Relaxed point defects in Cu2ZnSiTe4 (I-4)

Each is one defect in a periodic cell, named by the atoms that it adds and removes. Nearby atoms may have rearranged, and its site needn't be the most stable one. Unless it was free, the lattice is the bulk crystal's, which may come from another functional.

One interstitial H atom (Cu12HSi6Te24Zn6, charge +1), loosely relaxed in r2SCAN+rVV10:
49
Lattice="2.9771 -8.9314 -5.9046 2.9771 8.9314 -5.9046 8.9314 -2.9771 5.9046" pbc="T T T"
Cu 5.95 -2.979 -8.876
Zn 8.991 -0.072 -8.744
Cu 5.613 3.242 -8.539
Te 4.506 -4.443 -7.393
Te 7.375 -1.543 -7.352
Te 4.441 1.424 -7.319
Si 6.047 -5.902 -6.006
Cu 3.004 -2.963 -5.931
Cu 8.935 -2.987 -5.896
Si 5.973 -0.013 -5.876
Si 11.898 -0.03 -5.903
Si 5.942 5.967 -5.875
Te 4.602 -7.578 -4.634
Te 13.416 -4.52 -4.451
Te 7.476 -4.509 -4.428
Te 4.436 -1.454 -4.441
Te 10.377 -1.447 -4.436
Te 7.49 1.446 -4.442
Te 4.436 4.499 -4.441
H 3.827 -6.306 -3.661
Cu 8.939 -5.971 -2.972
Zn 5.951 -2.97 -2.964
Zn 11.874 -3.017 -2.99
Cu 2.975 -0.003 -2.969
Zn 5.989 2.988 -2.977
Zn 11.881 2.979 -2.951
Cu 8.92 5.949 -2.963
Cu 8.921 -0.006 -2.941
Te 10.36 -10.439 -1.49
Te 7.51 -7.412 -1.451
Te 10.362 -4.51 -1.472
Te 1.542 -1.476 -1.478
Te 7.487 -1.481 -1.462
Te 10.376 1.449 -1.466
Te 4.454 1.451 -1.509
Te 7.489 4.493 -1.461
Te 4.448 -4.465 -1.411
Cu 11.85 5.911 -0.063
Cu 5.978 -5.966 0.011
Si 8.936 -2.989 -0.005
Cu 5.966 -0.004 -0.013
Cu 11.897 -0.001 0.016
Si 8.934 2.967 -0.022
Te 10.427 -7.446 1.414
Te 7.418 1.529 1.441
Te 7.412 -4.417 1.463
Te 4.502 -1.517 1.461
Te 10.437 -1.536 1.465
Zn 8.922 -0.003 2.927

One interstitial H atom (Cu12HSi6Te24Zn6, charge -1), relaxed in r2SCAN+rVV10:
49
Lattice="2.9771 -8.9314 -5.9046 2.9771 8.9314 -5.9046 8.9314 -2.9771 5.9046" pbc="T T T"
Cu 5.926 -2.941 -8.794
Te 7.432 -1.48 -7.378
Te 4.551 1.547 -7.354
Te 4.502 -4.458 -7.342
H 4.648 4.648 -7.203
Si 5.528 5.508 -6.326
Si 5.978 -5.981 -5.914
Cu 2.978 -2.976 -5.888
Cu 8.967 -2.959 -5.92
Si 5.99 0.012 -5.911
Cu 2.976 2.953 -5.851
Te 4.505 -7.458 -4.464
Te 7.503 -4.503 -4.474
Te 4.469 -1.439 -4.455
Te 13.43 -4.493 -4.428
Te 10.421 -1.427 -4.441
Te 7.488 1.462 -4.429
Te 4.367 4.447 -4.305
Zn 6.103 -9.042 -3.055
Cu 3.07 -5.993 -3.008
Cu 8.945 -5.963 -2.97
Zn 6.003 -2.962 -2.968
Cu 3.021 0.035 -2.989
Zn 11.935 -2.945 -2.928
Cu 8.978 0.032 -2.938
Zn 5.981 2.98 -2.906
Te 10.371 -10.459 -1.474
Te 7.512 -7.456 -1.487
Te 4.556 -4.57 -1.534
Te 10.393 -4.496 -1.474
Te 1.508 -1.366 -1.517
Te 7.52 -1.449 -1.467
Te 7.542 4.507 -1.466
Te 4.468 1.434 -1.441
Te 10.424 1.498 -1.445
Cu 11.9 -11.886 0.001
Si 8.969 -8.923 -0.01
Cu 6.011 -6.017 -0.016
Si 8.922 -3.005 -0.015
Si 8.941 2.972 0.009
Cu 5.917 -0.111 0.072
Te 4.362 -1.714 1.301
Te 7.387 -4.425 1.428
Te 10.422 -1.552 1.446
Te 7.414 1.501 1.447
Te 10.471 -7.49 1.486
Zn 8.95 -5.878 2.93
Cu 5.919 -2.912 2.872
Zn 8.932 -0.008 2.955

One interstitial H atom (Cu12HSi6Te24Zn6, atomic moments summing to 0.6 μB), loosely relaxed in r2SCAN+rVV10:
49
Lattice="2.9771 -8.9314 -5.9046 2.9771 8.9314 -5.9046 8.9314 -2.9771 5.9046" pbc="T T T"
Cu 5.929 -2.94 -8.9
Zn 8.975 -0.091 -8.733
Cu 5.708 3.179 -8.619
Te 4.447 -4.366 -7.436
Te 7.376 -1.564 -7.337
Te 4.47 1.448 -7.332
Si 5.998 -5.873 -5.965
Cu 8.967 -2.974 -5.898
Cu 2.999 -2.941 -5.912
Si 5.971 -0.018 -5.882
Si 11.9 -0.007 -5.9
Cu 2.972 2.967 -5.88
Si 5.938 5.955 -5.872
Te 4.587 -7.698 -4.621
Te 13.392 -4.499 -4.481
Te 7.489 1.448 -4.452
Te 7.535 -4.454 -4.404
Te 4.451 -1.452 -4.431
Te 10.392 -1.442 -4.434
Te 4.426 4.498 -4.424
H 3.951 -6.352 -3.721
Cu 8.943 -5.959 -2.954
Zn 5.989 -2.961 -2.956
Zn 11.881 -3.01 -2.968
Cu 2.974 -0.013 -2.967
Zn 5.958 2.95 -2.958
Zn 11.883 2.963 -2.962
Cu 8.921 -0.006 -2.943
Cu 8.929 5.937 -2.948
Te 10.355 -10.415 -1.498
Te 7.495 -7.409 -1.458
Te 1.529 -1.492 -1.484
Te 4.436 1.438 -1.487
Te 10.378 1.443 -1.459
Te 7.479 4.478 -1.471
Te 4.445 -4.456 -1.43
Te 10.373 -4.503 -1.446
Te 7.478 -1.452 -1.436
Cu 11.812 5.912 -0.092
Cu 5.967 -5.955 0
Si 8.93 -2.977 -0.007
Cu 5.929 -0.008 0.004
Si 8.914 2.956 -0.017
Te 10.446 -7.452 1.422
Te 7.381 1.529 1.434
Te 7.412 -4.42 1.46
Te 4.502 -1.544 1.479
Te 10.433 -1.535 1.478
Zn 8.917 0.036 2.92
